Relaxed structures from a DFT study of a free-standing 1.28 nm thick (100) film of NiSi (Pnma); 20 atomic layers, both faces Si-terminated and cut 0.87 Å above the next Ni layer

They can include metastable forms, forms that only their symmetry keeps from distorting, and reference structures, such as a clean host or a free molecule. Many lattices were held, and may come from another functional.

A film (10 Ni and 10 Si atoms), relaxed in PBEsol:
20
Lattice="3.3378 0 0 0 5.5713 0 0 0 27.1" pbc="T T F"
Si 2.503 5.081 7.623
Ni 2.503 1.699 8.415
Ni 0.834 3.799 8.498
Si 0.834 0.518 9.284
Si 2.503 3.257 10.045
Ni 2.503 1.05 10.963
Ni 0.834 4.559 11.029
Si 0.834 2.342 11.883
Si 2.503 5.103 12.637
Ni 2.503 1.749 13.49
Ni 0.834 3.822 13.61
Si 0.834 0.468 14.463
Si 2.503 3.229 15.217
Ni 2.503 1.013 16.071
Ni 0.834 4.521 16.137
Si 0.834 2.314 17.055
Si 2.503 5.053 17.816
Ni 2.503 1.773 18.602
Ni 0.834 3.873 18.685
Si 0.834 0.49 19.477

A film (10 Ni and 10 Si atoms), relaxed in r2SCAN:
20
Lattice="3.3378 0 0 0 5.5713 0 0 0 27.1" pbc="T T F"
Si 2.503 5.09 7.623
Ni 2.503 1.69 8.424
Ni 0.834 3.816 8.499
Si 0.834 0.504 9.271
Si 2.503 3.241 10.056
Ni 2.503 1.053 10.969
Ni 0.834 4.55 11.022
Si 0.834 2.348 11.883
Si 2.503 5.113 12.644
Ni 2.503 1.745 13.497
Ni 0.834 3.827 13.603
Si 0.834 0.458 14.456
Si 2.503 3.224 15.217
Ni 2.503 1.021 16.078
Ni 0.834 4.519 16.131
Si 0.834 2.33 17.044
Si 2.503 5.067 17.829
Ni 2.503 1.756 18.601
Ni 0.834 3.882 18.676
Si 0.834 0.482 19.477
